Relaxed structures: NbRu2Ga

In NbRu2Ga, a fraction x of the Ga atoms was replaced by In. Every composition used one cell of 12 atoms with 3 of these sites, and the atoms and the lattice relaxed.

NbRu2Ga (Fm-3m), relaxed in optPBE-vdW (VASP):
{"group": "Fm-3m", "cell": {"a": 6.208}, "sites": [["Ga", "4b", 0, 0, 0.5], ["Nb", "4a", 0, 0, 0], ["Ru", "8c", 0.25, 0.25, 0.25]]}

NbRu2Ga (Fm-3m), relaxed in r2SCAN+SOC (our DFT code):
{"group": "Fm-3m", "cell": {"a": 6.157}, "sites": [["Ga", "4b", 0, 0, 0.5], ["Nb", "4a", 0, 0, 0], ["Ru", "8c", 0.25, 0.25, 0.25]]}

NbRu2Ga (Fm-3m), relaxed in HSE12s (our DFT code):
{"group": "Fm-3m", "cell": {"a": 6.118}, "sites": [["Ga", "4b", 0, 0, 0.5], ["Nb", "4a", 0, 0, 0], ["Ru", "8c", 0.25, 0.25, 0.25]]}

Nb3Ru6InGa2 (Immm), relaxed in PBEsol (our DFT code):
{"group": "Immm", "cell": {"a": 4.374, "b": 6.196, "c": 13.116}, "sites": [["Ga", "4j", 0, 0.5, 0.3329], ["In", "2d", 0, 0.5, 0], ["Nb", "2a", 0, 0, 0], ["Nb", "4i", 0, 0, 0.3328], ["Ru", "4h", 0, 0.2591, 0.5], ["Ru", "8l", 0, 0.2456, 0.1697]]}

Nb3Ru6InGa2 (Immm), relaxed in optPBE-vdW (VASP):
{"group": "Immm", "cell": {"a": 4.433, "b": 6.28, "c": 13.296}, "sites": [["Ga", "4j", 0, 0.5, 0.333], ["In", "2d", 0, 0.5, 0], ["Nb", "2a", 0, 0, 0], ["Nb", "4i", 0, 0, 0.3327], ["Ru", "4h", 0, 0.2592, 0.5], ["Ru", "8l", 0, 0.2456, 0.1698]]}

Nb3Ru6InGa2 (Immm), relaxed in r2SCAN+SOC (our DFT code):
{"group": "Immm", "cell": {"a": 4.396, "b": 6.227, "c": 13.188}, "sites": [["Ga", "4j", 0, 0.5, 0.3331], ["In", "2d", 0, 0.5, 0], ["Nb", "2a", 0, 0, 0], ["Nb", "4i", 0, 0, 0.3325], ["Ru", "4h", 0, 0.2589, 0.5], ["Ru", "8l", 0, 0.2457, 0.1697]]}

Nb3Ru6InGa2 (Immm), relaxed in HSE12s (our DFT code):
{"group": "Immm", "cell": {"a": 4.368, "b": 6.186, "c": 13.102}, "sites": [["Ga", "4j", 0, 0.5, 0.3331], ["In", "2d", 0, 0.5, 0], ["Nb", "2a", 0, 0, 0], ["Nb", "4i", 0, 0, 0.3324], ["Ru", "4h", 0, 0.2585, 0.5], ["Ru", "8l", 0, 0.246, 0.1696]]}

Nb3Ru6InGa2 (Immm), relaxed in HSE06 (our DFT code):
{"group": "Immm", "cell": {"a": 4.378, "b": 6.201, "c": 13.133}, "sites": [["Ga", "4j", 0, 0.5, 0.3331], ["In", "2d", 0, 0.5, 0], ["Nb", "2a", 0, 0, 0], ["Nb", "4i", 0, 0, 0.3324], ["Ru", "4h", 0, 0.2585, 0.5], ["Ru", "8l", 0, 0.2459, 0.1696]]}

Nb3Ru6In2Ga (Immm), relaxed in PBEsol (our DFT code):
{"group": "Immm", "cell": {"a": 4.416, "b": 6.255, "c": 13.243}, "sites": [["Ga", "2d", 0, 0.5, 0], ["In", "4j", 0, 0.5, 0.3336], ["Nb", "2a", 0, 0, 0], ["Nb", "4i", 0, 0, 0.3341], ["Ru", "4h", 0, 0.2406, 0.5], ["Ru", "8l", 0, 0.2551, 0.1629]]}

Nb3Ru6In2Ga (Immm), relaxed in optPBE-vdW (VASP):
{"group": "Immm", "cell": {"a": 4.477, "b": 6.342, "c": 13.428}, "sites": [["Ga", "2d", 0, 0.5, 0], ["In", "4j", 0, 0.5, 0.3335], ["Nb", "2a", 0, 0, 0], ["Nb", "4i", 0, 0, 0.3342], ["Ru", "4h", 0, 0.2405, 0.5], ["Ru", "8l", 0, 0.2551, 0.1628]]}

Nb3Ru6In2Ga (Immm), relaxed in r2SCAN+SOC (our DFT code):
{"group": "Immm", "cell": {"a": 4.44, "b": 6.288, "c": 13.318}, "sites": [["Ga", "2d", 0, 0.5, 0], ["In", "4j", 0, 0.5, 0.3334], ["Nb", "2a", 0, 0, 0], ["Nb", "4i", 0, 0, 0.3344], ["Ru", "4h", 0, 0.2409, 0.5], ["Ru", "8l", 0, 0.2549, 0.163]]}

NbRu2In (I4/mmm), relaxed in r2SCAN (our DFT code):
{"group": "I4/mmm", "cell": {"a": 4.484, "c": 6.34}, "sites": [["In", "2b", 0, 0, 0.5], ["Nb", "2a", 0, 0, 0], ["Ru", "4d", 0, 0.5, 0.25]]}

NbRu2In (started in I4/mmm), relaxed in PBEsol (our DFT code):
{"group": "Immm", "cell": {"a": 4.458, "b": 4.459, "c": 6.304}, "sites": [["In", "2c", 0, 0, 0.5], ["Nb", "2a", 0, 0, 0], ["Ru", "4j", 0, 0.5, 0.25]]}

NbRu2In (I4/mmm), relaxed in optPBE-vdW (VASP):
{"group": "I4/mmm", "cell": {"a": 4.522, "c": 6.394}, "sites": [["In", "2b", 0, 0, 0.5], ["Nb", "2a", 0, 0, 0], ["Ru", "4d", 0, 0.5, 0.25]]}

NbRu2In (I4/mmm), relaxed in r2SCAN+SOC (our DFT code):
{"group": "I4/mmm", "cell": {"a": 4.484, "c": 6.34}, "sites": [["In", "2b", 0, 0, 0.5], ["Nb", "2a", 0, 0, 0], ["Ru", "4d", 0, 0.5, 0.25]]}

NbRu2In (started in I4/mmm), relaxed in HSE12s (our DFT code):
{"group": "Fm-3m", "cell": {"a": 6.297}, "sites": [["In", "4b", 0, 0, 0.5], ["Nb", "4a", 0, 0, 0], ["Ru", "8c", 0.25, 0.25, 0.25]]}
